Relaxed structures from a DFT study of the aqueous equilibrium [Hg(OH)(H2O)3]⁺ ⇌ [Hg(OH)2(H2O)] + H2O + H⁺

They can include metastable forms and fragments. Learned potentials proposed many of the starting structures.

A dissolved species (3 H, 1 Hg and 2 O atoms, charge +1, singlet), relaxed in B3LYP-D4 in a continuum of water:
6
pbc="F F F"
Hg 0.27 0.432 0.089
O -0.259 -1.195 -1.106
O 0.883 2.013 1.108
H 0.378 2.016 1.941
H -1.207 -1.21 -1.343
H -0.065 -2.057 -0.688

A dissolved species (3 H, 1 Hg and 2 O atoms, charge +1, singlet), relaxed in B3LYP-D4 in a continuum of water:
6
pbc="F F F"
Hg -0.435 0.015 0.279
O 0.589 0.138 -1.535
O -1.538 -0.071 1.919
H 1.325 0.78 -1.511
H 0.975 -0.715 -1.817
H -0.916 -0.147 2.665

A dissolved species (5 H, 1 Hg and 3 O atoms, charge +1, singlet), relaxed in B3LYP-D4 in a continuum of water:
9
pbc="F F F"
Hg 0.519 0.682 -0.61
O -0.069 2.587 -0.79
O -1.252 -0.707 0.689
O 1.42 -1.237 -0.699
H -0.87 2.672 -0.245
H -2.116 -0.273 0.596
H -1.053 -0.652 1.638
H 2.382 -1.219 -0.534
H 1.038 -1.852 -0.044

A dissolved species with 12 outer waters (29 H, 1 Hg and 15 O atoms, charge +1, singlet), relaxed in B3LYP-D4 in a continuum of water:
45
pbc="F F F"
Hg 0.758 1.508 -1.592
O 0.259 3.207 -0.625
O -0.311 -0.259 0.215
O 1.686 -0.022 -2.669
H -0.575 3.025 -0.125
H -1.252 -0.046 0.004
H -0.139 0.185 1.08
H 2.423 -0.434 -2.072
H 1.021 -0.744 -2.882
O 3.227 0.445 1.208
H 2.658 -0.075 1.795
H 2.837 1.35 1.229
O 0.238 0.429 5.093
H -0.549 0.642 5.62
H 0.326 -0.534 5.168
O 0.017 1.269 2.464
H 0.099 0.974 3.4
H 0.773 1.872 2.285
O 3.495 -0.958 -1.137
H 3.401 -0.436 -0.302
H 3.226 -1.882 -0.9
O -0.042 -2.785 -0.596
H -0.142 -1.89 -0.169
H -0.72 -3.352 -0.2
O 2.604 -3.487 -0.583
H 2.862 -3.813 0.292
H 1.634 -3.309 -0.517
O -2.822 0.535 -0.573
H -3.606 -0.061 -0.548
H -2.535 0.602 -1.512
O -1.499 0.665 -2.96
H -1.176 -0.24 -3.171
H -1.696 1.087 -3.81
O -0.222 -1.795 -3.108
H -0.239 -2.293 -2.25
H -0.13 -2.452 -3.814
O -1.95 2.638 0.997
H -1.37 2.164 1.633
H -2.374 1.921 0.475
O 1.993 2.909 1.406
H 2.37 3.731 1.753
H 1.394 3.159 0.648
O -4.998 -1.175 -0.451
H -5.113 -1.547 0.437
H -5.839 -0.728 -0.637

A dissolved species with 12 outer waters (29 H, 1 Hg and 15 O atoms, charge +1, singlet), relaxed in B3LYP-D4 in a continuum of water:
45
pbc="F F F"
Hg 0.82 0.229 -1.581
O -0.099 1.919 -2.182
O -0.878 -0.388 0.442
O 1.85 -1.588 -1.468
H -0.263 2.494 -1.402
H -1.756 -0.447 0
H -0.856 0.436 0.979
H 2.035 -1.808 -0.497
H 1.28 -2.339 -1.86
O 2.244 -1.857 1.101
H 2.059 -0.882 1.165
H 1.418 -2.3 1.406
O -2.727 1.339 -2.635
H -3.144 2.067 -2.127
H -1.754 1.515 -2.532
O 0.337 -3.402 -2.51
H -0.481 -3.43 -1.94
H 0.71 -4.296 -2.478
O -3.093 -0.843 -1.097
H -3.01 -0.059 -1.71
H -3.988 -0.797 -0.729
O -0.342 -2.778 1.486
H -0.59 -1.846 1.235
H -0.746 -2.937 2.353
O -1.814 -3.36 -0.889
H -2.272 -2.5 -1.014
H -1.373 -3.282 -0.016
O 1.97 0.809 0.846
H 2.853 1.125 1.154
H 1.275 1.309 1.328
O 4.566 1.219 1.652
H 4.697 1.701 2.482
H 4.712 0.268 1.88
O -1.003 3.664 -0.167
H -0.706 4.586 -0.156
H -1.955 3.688 -0.427
O 4.798 -1.507 2.095
H 3.887 -1.781 1.836
H 4.884 -1.76 3.027
O -3.634 3.479 -0.998
H -4.01 4.258 -1.44
H -4.27 3.258 -0.298
O -0.358 1.944 1.808
H -0.628 2.666 1.185
H -0.646 2.216 2.691

A dissolved species with 12 outer waters (31 H, 1 Hg and 16 O atoms, charge +1, singlet), relaxed in B3LYP-D4 in a continuum of water:
48
pbc="F F F"
Hg 0.023 1.189 -0.698
O -0.353 -0.259 -2.089
O 0.385 -0.17 1.524
O 1.023 2.821 0.25
O -2.101 2.109 0.341
H -0.922 -0.964 -1.707
H 1.266 -0.551 1.299
H -0.26 -0.919 1.499
H 1.904 2.462 0.585
H 0.483 3.117 1.053
H -1.72 2.647 1.07
H -2.562 1.355 0.788
O 0.179 -3.32 -4.952
H 0.045 -2.337 -4.908
H -0.624 -3.666 -5.371
O 1.996 -1.706 -1.881
H 1.636 -2.616 -1.951
H 1.191 -1.144 -2.001
O -3.381 0.01 1.55
H -3.556 0.208 2.483
H -2.771 -0.765 1.562
O 2.828 -0.941 0.563
H 2.573 -1.282 -0.34
H 3.409 -1.61 0.955
O 3.273 1.725 1.051
H 4.05 2.041 0.566
H 3.196 0.764 0.832
O -0.074 -0.608 -4.725
H -0.214 -0.415 -3.759
H -0.851 -0.242 -5.173
O 0.434 -4.002 -2.348
H 0.336 -3.853 -3.327
H 0.564 -4.955 -2.228
O 0.054 1.271 3.799
H 0.242 0.699 3.011
H 0.895 1.331 4.277
O -0.545 3.42 2.247
H -0.528 4.302 2.69
H -0.334 2.735 2.931
O -1.621 -2.608 -1.247
H -2.462 -2.885 -1.64
H -0.929 -3.208 -1.627
O -0.535 5.921 3.391
H -1.168 6 4.123
H 0.32 6.162 3.783
O -1.575 -2.053 1.375
H -1.61 -2.371 0.435
H -1.609 -2.841 1.937

A dissolved species with 12 outer waters (31 H, 1 Hg and 16 O atoms, charge +1, singlet), relaxed in B3LYP-D4 in a continuum of water:
48
pbc="F F F"
Hg 0.607 -0.05 -1.085
O 0.576 -1.991 -1.675
O 0.774 -0.164 1.55
O 0.831 2.035 -1.033
O -2.089 0.213 -0.443
H 0.158 -2.528 -0.959
H 1.525 -0.74 1.849
H -0.057 -0.648 1.757
H 0.846 2.342 -0.067
H 0.014 2.436 -1.495
H -2.329 1.129 -0.168
H -2.309 0.178 -1.402
O -0.431 -3.546 0.393
H -0.962 -2.886 0.905
H -1.04 -4.264 0.164
O -2.764 2.841 0.104
H -2.324 3.247 0.898
H -3.704 3.069 0.169
O -1.666 -1.466 1.602
H -1.974 -0.891 0.854
H -2.382 -1.484 2.254
O -0.846 -1.754 -3.96
H -0.342 -1.942 -3.123
H -1.392 -2.539 -4.113
O 2.873 -1.715 2.276
H 2.892 -1.937 3.219
H 2.694 -2.575 1.808
O 2.298 -3.957 0.864
H 1.324 -3.882 0.758
H 2.651 -3.717 -0.026
O -1.305 2.883 -2.238
H -1.9 2.99 -1.459
H -1.624 2.058 -2.669
O 3.065 -3.023 -1.645
H 3.131 -3.689 -2.346
H 2.157 -2.626 -1.746
O 0.883 2.525 1.523
H 1.743 2.871 1.866
H 0.866 1.553 1.714
O -1.381 3.864 2.188
H -1.704 3.558 3.05
H -0.532 3.375 2.038
O -2.302 0.412 -3.187
H -3.148 0.421 -3.659
H -1.804 -0.374 -3.536
O 3.26 3.557 2.42
H 3.188 3.945 3.306
H 3.956 2.885 2.506
